Relaxed crystal structures

Y6CoBi2 (P-62m), no spin, relaxed in r2SCAN:
{"group": "P-62m", "cell": {"a": 8.37, "c": 4.133}, "sites": [["Y", "3f", 0.395, 0, 0], ["Y", "3g", 0.7686, 0, 0.5], ["Co", "1a", 0, 0, 0], ["Bi", "2d", "1/3", "2/3", 0.5]]}

La6CoSn2 (Fm-3m), relaxed in r2SCAN:
{"group": "Fm-3m", "cell": {"a": 10.367}, "sites": [["La", "24e", 0.2526, 0, 0], ["Co", "4a", 0, 0, 0], ["Sn", "8c", 0.25, 0.25, 0.25]]}

La6CoSn2 (Amm2), relaxed in r2SCAN:
{"group": "Amm2", "cell": {"a": 4.617, "b": 14.632, "c": 8.356}, "sites": [["La", "2a", 0, 0, 0], ["La", "2b", 0.5, 0, 0.3569], ["La", "4d", 0, 0.2161, 0.3583], ["La", "4e", 0.5, 0.1108, 0.6795], ["Co", "2a", 0, 0, 0.5959], ["Sn", "4e", 0.5, 0.1657, 0.0731]]}

Zr6CoIn2 (P-62m), relaxed in r2SCAN:
{"group": "P-62m", "cell": {"a": 8.125, "c": 3.394}, "sites": [["Zr", "3f", 0.3899, 0, 0], ["Zr", "3g", 0.7607, 0, 0.5], ["Co", "1a", 0, 0, 0], ["In", "2d", "1/3", "2/3", 0.5]]}

Y6RhBi2 (P-62m), no spin, relaxed in r2SCAN:
{"group": "P-62m", "cell": {"a": 8.405, "c": 4.162}, "sites": [["Y", "3f", 0.3953, 0, 0], ["Y", "3g", 0.7635, 0, 0.5], ["Rh", "1a", 0, 0, 0], ["Bi", "2d", "1/3", "2/3", 0.5]]}

Y6CuBi2 (P-62m), no spin, relaxed in r2SCAN:
{"group": "P-62m", "cell": {"a": 8.44, "c": 4.144}, "sites": [["Y", "3f", 0.3974, 0, 0], ["Y", "3g", 0.7573, 0, 0.5], ["Cu", "1a", 0, 0, 0], ["Bi", "2d", "1/3", "2/3", 0.5]]}

La6CoIn2 (Amm2), relaxed in r2SCAN:
{"group": "Amm2", "cell": {"a": 4.509, "b": 14.693, "c": 8.555}, "sites": [["La", "2a", 0, 0, 0], ["La", "2b", 0.5, 0, 0.3515], ["La", "4d", 0, 0.2085, 0.3691], ["La", "4e", 0.5, 0.1111, 0.6896], ["Co", "2a", 0, 0, 0.5597], ["In", "4e", 0.5, 0.1671, 0.0774]]}
